Relaxed surfaces of MnFe2N3 (Imm2)

Miller indices refer to the conventional cell with roughly a = 3.1 Å, b = 9.3 Å, c = 4.5 Å. A slab's termination, or an adsorbate's site, needn't be the most stable one. Unless it was free, the lattice is the bulk crystal's, which may come from another functional.

A (031) slab (20 Fe, 10 Mn and 30 N atoms), relaxed in r2SCAN with the first 24 atoms held:
60
Lattice="3.1009 0 0 0 16.4147 0 0 0 25.1609" pbc="T T F"
N 0 5.399 10.323
N 1.55 8.177 10.35
N 1.55 13.606 10.323
N 0 16.385 10.35
N 1.55 2.703 10.354
N 0 10.911 10.354
Mn 0 0.006 12.261
Fe 1.55 2.737 12.252
Fe 0 5.467 12.26
Mn 1.55 8.213 12.261
Fe 0 10.945 12.252
Fe 1.55 13.674 12.26
N 1.55 0.903 12.879
N 0 3.682 12.906
N 1.55 6.415 12.909
N 0 9.11 12.879
N 1.55 11.889 12.906
N 0 14.622 12.909
Fe 1.55 0.971 14.816
Mn 0 3.718 14.817
Fe 1.55 6.449 14.807
Fe 0 9.179 14.816
Mn 1.55 11.925 14.817
Fe 0 14.656 14.807
Mn 1.55 0.83 7.168
Mn 0 9.037 7.168
Fe 1.55 6.323 7.342
Fe 0 14.53 7.342
Fe 0 3.528 7.423
Fe 1.55 11.735 7.423
N 1.55 4.511 7.615
N 0 12.718 7.615
N 0 1.705 7.716
N 0 7.237 7.746
N 1.55 9.912 7.716
N 1.55 15.445 7.746
Mn 1.55 4.511 9.633
Mn 0 12.718 9.633
Fe 0 1.771 9.71
Fe 0 7.236 9.711
Fe 1.55 9.978 9.71
Fe 1.55 15.444 9.711
N 1.55 4.602 15.418
N 0 12.809 15.418
N 0 1.929 15.458
N 0 7.392 15.493
N 1.55 10.137 15.458
N 1.55 15.599 15.493
Mn 0 7.376 17.333
Mn 1.55 15.583 17.333
Fe 0 1.942 17.379
Fe 1.55 4.653 17.414
Fe 1.55 10.149 17.379
Fe 0 12.86 17.414
N 0 5.759 17.84
N 1.55 8.18 17.79
N 1.55 13.966 17.84
N 0 16.387 17.79
N 1.55 2.874 17.858
N 0 11.081 17.858

A (101) slab (20 Fe, 10 Mn and 30 N atoms), relaxed in r2SCAN with the first 24 atoms held:
60
Lattice="5.4704 0 0 0 9.3092 0 0 0 25.1583" pbc="T T F"
Fe 4.688 1.557 10.349
Fe 1.953 3.098 10.349
Fe 1.953 6.212 10.349
Fe 4.688 7.752 10.349
Mn 1.961 0 10.355
Mn 4.696 4.655 10.355
N 1.979 0 12.249
N 4.714 4.655 12.249
N 4.756 1.554 12.278
N 2.021 3.101 12.278
N 2.021 6.208 12.278
N 4.756 7.756 12.278
Mn 0.203 0 12.909
Fe 2.931 1.557 12.904
Fe 0.195 3.098 12.904
Mn 2.938 4.655 12.909
Fe 0.195 6.212 12.904
Fe 2.931 7.752 12.904
N 0.221 0 14.804
N 2.998 1.554 14.832
N 0.263 3.101 14.832
N 2.956 4.655 14.804
N 0.263 6.208 14.832
N 2.998 7.756 14.832
N 2.882 1.448 7.336
N 0.147 3.207 7.336
N 0.147 6.102 7.336
N 2.882 7.862 7.336
N 5.409 0 7.377
N 2.674 4.655 7.377
Mn 3.748 0 7.813
Fe 1.035 1.572 7.781
Fe 3.771 3.083 7.781
Mn 1.013 4.655 7.813
Fe 3.771 6.226 7.781
Fe 1.035 7.737 7.781
N 3.725 0 9.66
N 1.052 1.557 9.726
N 3.787 3.098 9.726
N 0.99 4.655 9.66
N 3.787 6.211 9.726
N 1.052 7.752 9.726
Mn 3.9 0 15.461
Fe 1.164 1.568 15.489
Fe 3.899 3.087 15.489
Mn 1.165 4.655 15.461
Fe 3.899 6.222 15.489
Fe 1.164 7.742 15.489
N 3.787 0 17.453
N 1.283 1.737 17.497
N 4.018 2.918 17.497
N 1.052 4.655 17.453
N 4.018 6.391 17.497
N 1.283 7.573 17.497
Fe 4.967 1.368 17.72
Fe 2.232 3.287 17.72
Fe 2.232 6.023 17.72
Fe 4.967 7.941 17.72
Mn 1.928 0 17.894
Mn 4.663 4.655 17.894

A (010) slab (8 Fe, 4 Mn and 12 N atoms), relaxed in r2SCAN:
24
Lattice="3.1009 0 0 0 4.5065 0 0 0 31.3577" pbc="T T F"
N 1.55 1.103 7.235
Fe 0 0.138 7.473
Mn 1.55 2.145 8.652
N 0 3.21 8.704
N 1.55 1.162 10.224
Fe 0 4.497 10.222
Fe 1.55 2.278 11.788
N 0 3.413 11.769
Mn 0 0.028 13.345
N 1.55 1.12 13.339
Fe 1.55 2.279 14.902
N 0 3.423 14.915
N 1.55 1.171 16.442
Fe 0 0.027 16.454
Mn 1.55 2.284 18.012
N 0 3.376 18.018
Fe 0 0.028 19.568
N 1.55 1.163 19.588
Fe 1.55 2.248 21.134
N 0 3.419 21.133
N 1.55 0.962 22.653
Mn 0 4.403 22.705
Fe 1.55 2.397 23.883
N 0 3.361 24.122

A (051) slab (24 Fe, 12 Mn and 36 N atoms), relaxed in r2SCAN with the first 28 atoms held:
72
Lattice="3.1009 0 0 0 24.38 0 0 0 24.4767" pbc="T T F"
N 1.55 2.244 10.454
N 0 14.434 10.454
Fe 0 10.7 10.582
Fe 1.55 22.89 10.582
N 1.55 11.761 11.023
N 0 23.951 11.023
Mn 1.55 8.032 11.164
Mn 0 20.222 11.164
N 0 9.038 11.579
N 1.55 21.228 11.579
Fe 0 5.346 11.739
Fe 1.55 17.536 11.739
N 1.55 6.409 12.174
N 0 18.599 12.174
Fe 1.55 2.675 12.302
Fe 0 14.865 12.302
N 0 3.736 12.744
N 1.55 15.926 12.744
Mn 0 0.007 12.884
Mn 1.55 12.197 12.884
N 1.55 1.013 13.3
N 0 13.203 13.3
Fe 0 9.511 13.459
Fe 1.55 21.701 13.459
N 1.55 10.574 13.895
N 0 22.764 13.895
Fe 1.55 6.84 14.023
Fe 0 19.03 14.023
Fe 0 2.551 7.508
Fe 1.55 14.742 7.508
N 1.55 3.518 7.58
N 0 15.708 7.58
Mn 0 11.937 7.793
Mn 1.55 24.127 7.793
N 0 0.767 8.045
N 1.55 12.957 8.045
Fe 1.55 9.233 8.532
Fe 0 21.423 8.532
N 0 10.245 8.667
N 1.55 22.435 8.667
Fe 0 6.496 9.178
N 1.55 7.527 9.216
Fe 1.55 18.686 9.178
N 0 19.717 9.216
Mn 1.55 3.796 9.366
Mn 0 15.986 9.366
N 0 4.749 9.881
N 1.55 16.939 9.881
Fe 0 1.181 10.003
Fe 1.55 13.371 10.003
N 0 7.906 14.48
N 1.55 20.096 14.48
Mn 0 4.055 14.582
Mn 1.55 16.245 14.582
N 1.55 5.039 14.959
N 0 17.229 14.959
Fe 1.55 1.451 15.237
Fe 0 13.641 15.237
N 0 2.596 15.441
N 1.55 14.786 15.441
Fe 1.55 11.014 15.748
Fe 0 23.204 15.748
N 0 12.006 16.051
N 1.55 24.196 16.051
Mn 0 8.354 16.259
Mn 1.55 20.544 16.259
Fe 1.55 5.996 16.608
N 1.55 9.24 16.566
Fe 0 18.186 16.608
N 0 21.43 16.566
N 0 6.877 17.151
N 1.55 19.067 17.151
